Relaxed crystal structures

CsHg2F6 (Fm-3m), relaxed in r2SCAN:
{"group": "Fm-3m", "cell": {"a": 8.862}, "sites": [["Cs", "4a", 0, 0, 0], ["Hg", "8c", 0.25, 0.25, 0.25], ["F", "24d", 0, 0.25, 0.25]]}

Rb2LiHgF6 (Fm-3m), relaxed in r2SCAN:
{"group": "Fm-3m", "cell": {"a": 8.465}, "sites": [["Rb", "8c", 0.25, 0.25, 0.25], ["Li", "4b", 0.5, 0.5, 0.5], ["Hg", "4a", 0, 0, 0], ["F", "24e", 0.2577, 0, 0]]}

KHg2F6 (R32), relaxed in r2SCAN:
{"group": "R32", "cell": {"a": 6.197, "c": 14.871}, "sites": [["K", "3a", 0, 0, 0], ["Hg", "6c", 0, 0, 0.2508], ["F", "9d", 0.4393, 0, 0], ["F", "9e", 0.5439, 0, 0.5]]}

KHg2F6 (R32), relaxed in PBEsol:
{"group": "R32", "cell": {"a": 6.181, "c": 14.889}, "sites": [["K", "3a", 0, 0, 0], ["Hg", "6c", 0, 0, 0.2507], ["F", "9d", 0.4386, 0, 0], ["F", "9e", 0.5436, 0, 0.5]]}

Ba2HgSbO6 (Fm-3m), relaxed in r2SCAN:
{"group": "Fm-3m", "cell": {"a": 8.416}, "sites": [["Ba", "8c", 0.25, 0.25, 0.25], ["Sb", "4b", 0.5, 0.5, 0.5], ["Hg", "4a", 0, 0, 0], ["O", "24e", 0.2644, 0, 0]]}

RbHgZnF6 (F-43m), relaxed in r2SCAN:
{"group": "F-43m", "cell": {"a": 8.344}, "sites": [["Rb", "4c", 0.25, 0.25, 0.25], ["Zn", "4b", 0.5, 0.5, 0.5], ["Hg", "4a", 0, 0, 0], ["F", "24f", 0.2642, 0, 0]]}

RbHgCdF6 (F-43m), relaxed in r2SCAN:
{"group": "F-43m", "cell": {"a": 8.694}, "sites": [["Rb", "4c", 0.25, 0.25, 0.25], ["Cd", "4b", 0.5, 0.5, 0.5], ["Hg", "4a", 0, 0, 0], ["F", "24f", 0.2515, 0, 0]]}

KHgZnF6 (F-43m), relaxed in r2SCAN:
{"group": "F-43m", "cell": {"a": 8.294}, "sites": [["K", "4c", 0.25, 0.25, 0.25], ["Zn", "4b", 0.5, 0.5, 0.5], ["Hg", "4a", 0, 0, 0], ["F", "24f", 0.2641, 0, 0]]}

RbHgZnF6 (P42/mmc), relaxed in r2SCAN:
{"group": "P4_2/mmc", "cell": {"a": 5.896, "c": 8.403}, "sites": [["Rb", "2e", 0, 0, 0.25], ["Hg", "2c", 0, 0.5, 0], ["Zn", "2d", 0, 0.5, 0.5], ["F", "4i", 0, 0.5, 0.2655], ["F", "8q", 0.2529, 0.2261, 0]]}

CsHgZnF6 (P42/mmc), relaxed in r2SCAN:
{"group": "P4_2/mmc", "cell": {"a": 5.945, "c": 8.563}, "sites": [["Cs", "2e", 0, 0, 0.25], ["Hg", "2c", 0, 0.5, 0], ["Zn", "2d", 0, 0.5, 0.5], ["F", "4i", 0, 0.5, 0.2699], ["F", "8q", 0.2598, 0.2357, 0]]}
